Relaxed crystal structures

RbPN2 (Cmce), relaxed in r2SCAN:
{"group": "Cmce", "cell": {"a": 5.282, "b": 12.576, "c": 7.396}, "sites": [["Rb", "8f", 0, 0.3238, 0.0686], ["P", "8f", 0, 0.0391, 0.1416], ["N", "8f", 0, 0.0871, 0.9292], ["N", "8e", 0.25, 0.0787, 0.25]]}

CsP2ON3 (Ima2), relaxed in r2SCAN:
{"group": "Ima2", "cell": {"a": 9.303, "b": 8.539, "c": 5.092}, "sites": [["Cs", "4b", 0.25, 0.9104, 0.5], ["P", "8c", 0.0816, 0.156, -0.0047], ["N", "4a", 0, 0, 0.0772], ["N", "8c", 0.0551, 0.2964, 0.1964], ["O", "4b", 0.25, 0.1009, 0.0197]]}

TlP2ON3 (Ima2), relaxed in r2SCAN:
{"group": "Ima2", "cell": {"a": 9.429, "b": 8.136, "c": 4.934}, "sites": [["Tl", "4b", 0.25, 0.9093, 0.5], ["P", "8c", 0.0878, 0.1525, -0.0086], ["N", "4a", 0, 0, 0.0988], ["N", "8c", 0.0717, 0.3137, 0.1737], ["O", "4b", 0.25, 0.0824, 0.0339]]}

TlP2ON3 (Ima2), relaxed in r2SCAN:
{"group": "Ima2", "cell": {"a": 9.483, "b": 8.003, "c": 4.939}, "sites": [["Tl", "4b", 0.25, 0.9012, 0.5], ["P", "8c", 0.0943, 0.1567, -0.0167], ["O", "4a", 0, 0, 0.0813], ["N", "8c", 0.053, 0.3108, 0.1735], ["N", "4b", 0.25, 0.0822, 0.0287]]}

TlP2N3F2 (P321), relaxed in r2SCAN:
{"group": "P321", "cell": {"a": 5.009, "c": 5.073}, "sites": [["Tl", "1b", 0, 0, 0.5], ["P", "2d", "1/3", "2/3", 0.0661], ["F", "2d", "1/3", "2/3", 0.3872], ["N", "3e", 0.3901, 0, 0]]}

TlP2N3F2 (Fdd2), relaxed in r2SCAN:
{"group": "Fdd2", "cell": {"a": 17.479, "b": 7.175, "c": 7.188}, "sites": [["Tl", "8a", 0, 0, 0.51], ["P", "16b", 0.0836, 0.0009, -0.0238], ["N", "8a", 0, 0, 0.888], ["N", "16b", 0.1021, 0.1893, 0.083], ["F", "16b", 0.083, 0.8424, 0.1346]]}
